Relaxed surfaces of BaZrO3 (Pm-3m)

Miller indices refer to the conventional cell with roughly a = 4.2 Å. A slab's termination, or an adsorbate's site, needn't be the most stable one. Unless it was free, the lattice is the bulk crystal's, which may come from another functional.

A (100) slab (4 Ba, 12 O and 4 Zr atoms), relaxed in r2SCAN+rVV10 with the first 10 atoms held:
20
Lattice="4.1934 0 0 0 4.1934 0 0 0 30.4769" pbc="T T F"
O 2.097 0 12.093
O 0 2.097 12.093
Zr 2.097 2.097 12.093
Ba 0 0 14.19
O 2.097 2.097 14.19
O 2.097 0 16.287
O 0 2.097 16.287
Zr 2.097 2.097 16.287
Ba 0 0 18.383
O 2.097 2.097 18.383
O 2.097 0 7.969
O 0 2.097 7.969
Zr 2.097 2.097 7.996
Ba 0 0 9.901
O 2.097 2.097 9.976
O 2.097 0 20.505
O 0 2.097 20.505
Zr 2.097 2.097 20.531
Ba 0 0 22.43
O 2.097 2.097 22.573

A (110) slab (10 Ba, 30 O and 10 Zr atoms), relaxed in r2SCAN+rVV10:
50
Lattice="5.9303 0 0 0 8.3868 0 0 0 30.6259" pbc="T T F"
O 1.18 2.097 8.327
O 4.75 6.29 8.327
Ba 0 0 9.322
Ba 0 4.193 9.322
O 2.965 0 9.407
O 2.965 4.193 9.407
Zr 2.735 2.097 9.455
Zr 3.195 6.29 9.455
O 4.654 2.097 10.643
O 1.276 6.29 10.643
O 1.696 2.097 11.122
O 4.234 6.29 11.122
O 0 0 12.336
Zr 5.884 2.097 12.326
O 0 4.193 12.336
Zr 0.046 6.29 12.326
Ba 2.965 0 12.388
Ba 2.965 4.193 12.388
O 4.374 2.097 13.764
O 1.557 6.29 13.764
O 1.398 2.097 13.891
O 4.532 6.29 13.891
Ba 0 0 15.313
O 2.965 0 15.313
Zr 2.9 2.097 15.313
Ba 0 4.193 15.313
O 2.965 4.193 15.313
Zr 3.031 6.29 15.313
O 1.398 2.097 16.735
O 4.532 6.29 16.735
O 4.374 2.097 16.862
O 1.557 6.29 16.862
Ba 2.965 0 18.237
Ba 2.965 4.193 18.237
O 0 0 18.29
Zr 5.884 2.097 18.3
O 0 4.193 18.29
Zr 0.046 6.29 18.3
O 1.696 2.097 19.504
O 4.234 6.29 19.504
O 4.654 2.097 19.983
O 1.276 6.29 19.983
O 2.965 0 21.219
Zr 2.735 2.097 21.171
O 2.965 4.193 21.219
Zr 3.195 6.29 21.171
Ba 0 0 21.304
Ba 0 4.193 21.304
O 1.18 2.097 22.298
O 4.75 6.29 22.298

A (211) slab (6 Ba, 18 O and 6 Zr atoms), relaxed in r2SCAN+rVV10:
30
Lattice="5.9303 0 0 0 7.2632 0 0 0 26.0717" pbc="T T F"
O 0.162 7.242 7.572
Ba 0.023 2.201 8.636
O 3.246 2.102 8.997
Zr 0.07 5.967 8.951
O 4.366 4.955 9.432
O 1.482 4.658 9.466
Zr 3.063 3.546 10.286
O 0.116 0.02 10.444
Ba 3.059 0.025 10.561
O 1.644 2.399 11.401
O 4.639 2.534 11.374
O 3.064 4.867 12.116
Zr 0.105 1.283 12.247
Ba 0.116 4.771 12.277
O 4.511 0.035 12.996
O 1.546 7.228 13.076
Ba 3.082 2.492 13.795
Zr 3.07 5.981 13.825
O 0.099 2.396 13.955
O 1.673 4.729 14.697
O 4.61 4.864 14.671
Ba 0.094 7.238 15.511
O 3.081 7.243 15.627
Zr 0.098 3.717 15.786
O 1.401 2.308 16.64
O 4.447 2.605 16.605
Zr 3.035 1.296 17.121
O 0.281 5.161 17.074
Ba 2.988 5.062 17.435
O 3.127 0.021 18.5

A (310) slab (16 Ba, 48 O and 16 Zr atoms), relaxed in r2SCAN+rVV10:
80
Lattice="8.3868 0 0 0 13.2607 0 0 0 26.4085" pbc="T T F"
O 6.29 4.551 8.224
O 2.097 10.818 8.153
O 0.1 2.697 8.393
O 4.093 2.697 8.393
Zr 6.29 2.678 8.62
Zr 2.097 2.413 8.72
Ba 0.126 9.239 8.748
Ba 4.068 9.239 8.748
O 6.29 0.596 9.215
O 2.097 7.4 9.232
O 6.29 7.434 9.187
O 2.097 0.69 9.549
Ba 4.349 5.405 9.69
Ba 8.231 5.405 9.69
Zr 2.097 11.838 9.808
O 4.219 11.811 10
O 8.361 11.811 10
Zr 6.29 12.049 10.07
O 2.097 3.509 10.342
O 6.29 9.965 10.302
O 6.29 3.08 10.569
O 2.097 9.944 10.753
Zr 6.29 7.99 11.103
Zr 2.097 7.904 11.225
O 4.195 7.987 11.21
O 8.385 7.987 11.21
Ba 4.217 1.262 11.292
Ba 8.363 1.262 11.292
O 6.29 5.923 11.707
O 2.097 5.959 11.921
O 2.097 12.511 11.996
O 6.29 12.658 11.951
O 0.006 3.916 12.443
O 4.187 3.916 12.443
Zr 2.097 3.992 12.414
Zr 6.29 3.995 12.539
Ba 0.071 10.556 12.593
Ba 4.123 10.556 12.593
O 2.097 1.975 13.056
O 6.29 8.701 13.126
O 2.097 8.538 13.283
O 6.29 2.003 13.353
Ba 4.264 6.683 13.816
Ba 8.316 6.683 13.816
Zr 2.097 13.244 13.869
O 4.2 0.062 13.965
O 8.38 0.062 13.965
Zr 6.29 13.247 13.995
O 6.29 4.728 14.412
O 2.097 4.581 14.458
O 6.29 11.28 14.488
O 2.097 11.316 14.701
Ba 0.024 2.717 15.117
Ba 4.17 2.717 15.117
O 0.002 9.252 15.198
O 4.192 9.252 15.198
Zr 6.29 9.335 15.183
Zr 2.097 9.249 15.305
O 6.29 7.295 15.655
O 2.097 0.898 15.84
O 6.29 0.47 16.066
O 2.097 7.274 16.106
Zr 2.097 5.19 16.338
O 0.025 5.428 16.409
O 4.168 5.428 16.409
Zr 6.29 5.401 16.6
Ba 0.156 11.834 16.718
Ba 4.038 11.834 16.718
O 6.29 3.288 16.859
O 2.097 3.382 17.193
O 2.097 9.805 17.222
O 6.29 9.839 17.177
Zr 6.29 1.565 17.689
Ba 4.319 8 17.661
Ba 8.261 8 17.661
Zr 2.097 1.301 17.789
O 4.294 1.281 18.016
O 8.286 1.281 18.016
O 2.097 12.688 18.185
O 6.29 6.421 18.255

A (100) slab (8 Ba, 24 O and 8 Zr atoms), relaxed in r2SCAN+rVV10:
40
Lattice="4.1934 0 0 0 8.3868 0 0 0 32.5736" pbc="T T F"
O 2.097 6.638 7.953
Ba 0 8.076 8.069
O 0 2.008 9.735
Zr 2.097 6.166 9.864
O 2.097 0.061 9.952
Zr 2.097 2.102 10.123
O 0 6.384 10.078
O 2.097 4.154 10.176
O 2.097 2.044 12.071
Ba 0 4.277 12.084
O 2.097 6.353 12.104
Ba 0 8.294 12.058
O 2.097 0.01 14.225
O 0 2.116 14.159
Zr 2.097 2.096 14.226
O 2.097 4.196 14.168
O 0 6.288 14.209
Zr 2.097 6.3 14.158
Ba 0 0.004 16.29
O 2.097 2.106 16.278
Ba 0 4.197 16.283
O 2.097 6.299 16.296
O 2.097 4.204 18.348
Zr 2.097 6.289 18.348
O 2.097 0.003 18.405
O 0 2.095 18.365
Zr 2.097 2.107 18.415
O 0 6.31 18.415
Ba 0 0.084 20.49
O 2.097 2.159 20.47
Ba 0 4.101 20.515
O 2.097 6.237 20.502
O 2.097 8.348 22.397
O 0 2.19 22.495
Zr 2.097 6.295 22.451
O 2.097 4.255 22.621
Zr 2.097 1.972 22.71
O 0 6.201 22.839
Ba 0 3.883 24.505
O 2.097 2.445 24.62

A (100) slab (6 Ba, 18 O and 6 Zr atoms), relaxed in r2SCAN+rVV10 with the first 10 atoms held:
30
Lattice="4.1934 0 0 0 4.1934 0 0 0 38.8636" pbc="T T F"
O 2.097 0 16.287
O 0 2.097 16.287
Zr 2.097 2.097 16.287
Ba 0 0 18.383
O 2.097 2.097 18.383
O 2.097 0 20.48
O 0 2.097 20.48
Zr 2.097 2.097 20.48
Ba 0 0 22.577
O 2.097 2.097 22.577
O 2.097 0 7.98
O 0 2.097 7.98
Zr 2.097 2.097 8.008
Ba 0 0 9.906
O 2.097 2.097 9.987
O 2.097 0 12.1
O 0 2.097 12.1
Zr 2.097 2.097 12.11
Ba 0 0 14.175
O 2.097 2.097 14.187
O 2.097 0 24.676
O 0 2.097 24.676
Zr 2.097 2.097 24.68
Ba 0 0 26.739
O 2.097 2.097 26.77
O 2.097 0 28.886
O 0 2.097 28.886
Zr 2.097 2.097 28.917
Ba 0 0 30.809
O 2.097 2.097 30.956
